Relaxed structures from a DFT study of Sb on Al's site at the 1/2⟨110⟩ edge dislocation in Al (Fm-3m)

They can include metastable forms and reference structures, such as a clean host or a free molecule. Learned potentials proposed many of the starting structures, and made any amorphous part.

The defect in the perfect supercell (Al287Sb), relaxed in PBEsol with the first 48 atoms held:
288
Lattice="22.7141 0 0 11.357 20.8642 0 0 0 9.8355" pbc="T T T"
Al 5.679 6.955 0
Al 8.518 6.955 0
Al 11.357 6.955 0
Al 14.196 6.955 0
Al 9.937 2.318 0.82
Al 18.455 9.273 0.82
Al 21.294 9.273 0.82
Al 24.134 9.273 0.82
Al 21.294 16.228 0.82
Al 8.518 4.637 1.639
Al 11.357 4.637 1.639
Al 19.875 11.591 1.639
Al 22.714 11.591 1.639
Al 9.937 0 2.459
Al 7.098 6.955 2.459
Al 9.937 6.955 2.459
Al 12.777 6.955 2.459
Al 21.294 13.91 2.459
Al 17.036 9.273 3.279
Al 19.875 9.273 3.279
Al 22.714 9.273 3.279
Al 25.553 9.273 3.279
Al 9.937 4.637 4.098
Al 21.294 11.591 4.098
Al 5.679 6.955 4.918
Al 8.518 6.955 4.918
Al 11.357 6.955 4.918
Al 14.196 6.955 4.918
Al 9.937 2.318 5.737
Al 18.455 9.273 5.737
Al 21.294 9.273 5.737
Al 24.134 9.273 5.737
Al 21.294 16.228 5.737
Al 8.518 4.637 6.557
Al 11.357 4.637 6.557
Al 19.875 11.591 6.557
Al 22.714 11.591 6.557
Al 9.937 0 7.377
Al 7.098 6.955 7.377
Al 9.937 6.955 7.377
Al 12.777 6.955 7.377
Al 21.294 13.91 7.377
Al 17.036 9.273 8.196
Al 19.875 9.273 8.196
Al 22.714 9.273 8.196
Al 25.553 9.273 8.196
Al 9.937 4.637 9.016
Al 21.294 11.591 9.016
Al 2.865 0.012 0.004
Al 5.69 0.004 0.001
Al 8.521 0.002 0
Al 11.352 0.002 0
Al 14.183 0.004 0
Al 17.008 0.011 0.004
Al 0.052 0.08 0.021
Al 19.824 0.077 0.021
Al 17.032 6.959 -0.001
Al 25.555 6.959 0
Al 8.513 13.883 0.005
Al 11.362 13.883 0.005
Al 14.199 13.906 0.002
Al 17.041 13.907 0
Al 19.877 13.908 -0.001
Al 22.712 13.909 0
Al 25.549 13.906 0
Al 28.389 13.908 0.001
Al 1.439 2.348 0.824
Al 4.268 2.326 0.821
Al 7.103 2.322 0.82
Al 12.771 2.322 0.82
Al 15.605 2.326 0.821
Al 18.435 2.348 0.824
Al 21.293 2.344 0.818
Al 7.096 9.269 0.82
Al 9.937 9.269 0.823
Al 12.779 9.269 0.821
Al 15.616 9.272 0.82
Al 26.973 9.273 0.821
Al 12.774 16.231 0.817
Al 15.623 16.226 0.817
Al 18.459 16.225 0.82
Al 24.129 16.225 0.819
Al 26.966 16.226 0.818
Al 29.815 16.231 0.816
Al 9.937 16.149 0.877
Al 2.847 4.649 1.642
Al 5.682 4.639 1.641
Al 14.192 4.64 1.64
Al 17.027 4.648 1.641
Al 19.871 4.648 1.639
Al 22.716 4.649 1.638
Al 8.515 11.582 1.645
Al 11.359 11.582 1.645
Al 14.199 11.588 1.641
Al 17.038 11.589 1.638
Al 25.55 11.59 1.639
Al 28.39 11.589 1.641
Al 17.051 18.546 1.64
Al 19.878 18.546 1.64
Al 22.708 18.546 1.639
Al 25.537 18.547 1.641
Al 14.226 18.551 1.641
Al 28.36 18.551 1.643
Al 11.41 18.544 1.713
Al 31.178 18.545 1.71
Al 32.651 20.861 2.437
Al 1.443 0.013 2.464
Al 4.272 0.006 2.463
Al 7.104 0.002 2.459
Al 12.769 0.003 2.46
Al 15.601 0.007 2.463
Al 18.43 0.014 2.465
Al 4.26 6.958 2.459
Al 15.613 6.959 2.46
Al 18.453 6.958 2.459
Al 21.293 6.96 2.458
Al 24.135 6.959 2.459
Al 9.937 13.883 2.482
Al 12.78 13.908 2.461
Al 15.621 13.908 2.457
Al 18.457 13.908 2.458
Al 24.132 13.906 2.458
Al 26.968 13.906 2.457
Al 29.81 13.906 2.461
Al 2.847 2.329 3.283
Al 5.683 2.322 3.28
Al 8.519 2.321 3.278
Al 11.354 2.32 3.28
Al 14.192 2.322 3.28
Al 17.027 2.327 3.284
Al 19.871 2.326 3.27
Al 22.716 2.324 3.267
Al 5.678 9.273 3.28
Al 8.517 9.27 3.281
Al 11.358 9.269 3.282
Al 14.197 9.272 3.28
Al 11.362 16.219 3.303
Al 14.204 16.222 3.271
Al 17.043 16.226 3.276
Al 19.877 16.226 3.278
Al 22.711 16.228 3.279
Al 25.545 16.226 3.278
Al 28.384 16.223 3.272
Al 31.227 16.218 3.302
Al 4.262 4.639 4.099
Al 7.101 4.638 4.099
Al 12.775 4.639 4.098
Al 15.611 4.64 4.1
Al 18.452 4.641 4.098
Al 21.293 4.648 4.09
Al 24.136 4.641 4.097
Al 7.096 11.588 4.1
Al 9.938 11.58 4.106
Al 12.78 11.587 4.098
Al 15.62 11.588 4.096
Al 18.457 11.589 4.098
Al 24.131 11.59 4.098
Al 26.969 11.589 4.097
Al 12.813 18.546 4.099
Al 15.634 18.547 4.098
Al 18.463 18.544 4.096
Al 21.294 18.546 4.098
Al 24.125 18.548 4.1
Al 26.954 18.546 4.098
Al 29.775 18.546 4.098
Al 32.651 18.546 4.098
Al 0.005 0.01 4.894
Al 2.848 0.005 4.925
Al 5.686 0.002 4.919
Al 8.52 0 4.918
Al 11.354 0.003 4.919
Al 14.189 0.003 4.92
Al 17.027 0.006 4.926
Al 19.87 0.009 4.893
Al 17.035 6.956 4.916
Al 19.873 6.959 4.915
Al 22.715 6.958 4.916
Al 25.553 6.955 4.916
Al 8.515 13.904 4.93
Al 11.36 13.902 4.927
Al 14.205 13.901 4.912
Al 17.039 13.905 4.917
Al 19.877 13.908 4.916
Al 22.712 13.908 4.918
Al 25.548 13.906 4.916
Al 28.384 13.899 4.914
Al 1.421 2.322 5.735
Al 4.263 2.322 5.739
Al 7.099 2.322 5.738
Al 12.774 2.32 5.738
Al 15.611 2.32 5.739
Al 18.451 2.32 5.736
Al 21.294 2.345 5.715
Al 7.097 9.269 5.738
Al 9.938 9.268 5.739
Al 12.778 9.27 5.737
Al 15.619 9.269 5.736
Al 26.972 9.27 5.738
Al 12.802 16.214 5.732
Al 15.63 16.221 5.733
Al 18.462 16.225 5.737
Al 24.127 16.226 5.737
Al 26.959 16.222 5.733
Al 29.788 16.215 5.733
Al 9.938 16.231 5.759
Al 11.41 18.547 6.487
Al 31.178 18.548 6.484
Al 2.842 4.639 6.556
Al 5.681 4.638 6.557
Al 14.194 4.639 6.558
Al 17.033 4.64 6.556
Al 19.873 4.646 6.551
Al 22.716 4.646 6.551
Al 8.516 11.579 6.559
Al 11.361 11.58 6.558
Al 14.204 11.58 6.555
Al 17.04 11.588 6.556
Al 25.549 11.589 6.555
Al 28.385 11.579 6.555
Al 14.229 18.541 6.554
Al 17.051 18.545 6.556
Al 19.88 18.546 6.558
Al 22.709 18.546 6.557
Al 25.537 18.546 6.556
Al 28.362 18.541 6.555
Al 21.294 0.079 7.319
Al 4.265 0.002 7.378
Al 7.102 0.003 7.378
Al 12.771 0.003 7.376
Al 15.608 0.002 7.38
Al 4.259 6.955 7.376
Al 15.616 6.956 7.377
Al 18.452 6.959 7.375
Al 21.294 6.959 7.373
Al 24.136 6.959 7.376
Al 9.938 13.884 7.378
Al 12.796 13.88 7.373
Al 15.627 13.902 7.376
Al 18.46 13.906 7.376
Al 24.128 13.906 7.377
Al 26.963 13.902 7.375
Al 29.793 13.88 7.373
Al 12.773 20.861 7.38
Al 29.815 20.861 7.38
Al 2.842 2.32 8.195
Al 5.682 2.321 8.196
Al 8.519 2.319 8.196
Al 11.354 2.32 8.197
Al 14.191 2.321 8.196
Al 17.032 2.322 8.195
Al 19.869 2.345 8.192
Al 22.719 2.345 8.191
Al 5.676 9.269 8.196
Al 8.518 9.269 8.198
Al 11.359 9.27 8.197
Al 14.2 9.269 8.197
Al 31.179 16.148 8.175
Al 11.407 16.151 8.175
Al 14.223 16.217 8.192
Al 17.048 16.224 8.196
Al 19.879 16.227 8.197
Al 22.71 16.226 8.196
Al 25.541 16.224 8.195
Al 28.366 16.216 8.192
Al 4.261 4.639 9.016
Al 7.1 4.638 9.016
Al 12.774 4.639 9.015
Al 15.613 4.639 9.015
Al 18.449 4.648 9.013
Al 21.294 4.65 9.012
Al 24.137 4.648 9.016
Al 7.094 11.58 9.016
Al 9.937 11.578 9.019
Al 12.782 11.58 9.019
Al 15.619 11.589 9.017
Al 18.457 11.589 9.017
Al 24.131 11.59 9.015
Al 26.971 11.589 9.016
Al 12.875 18.547 9.014
Al 15.653 18.546 9.017
Al 18.469 18.546 9.016
Al 21.294 18.546 9.016
Al 24.12 18.547 9.016
Al 26.935 18.546 9.015
Al 29.713 18.545 9.018
Sb 32.651 18.546 9.016
Al 19.872 6.959 9.834
Al 22.713 6.959 9.834
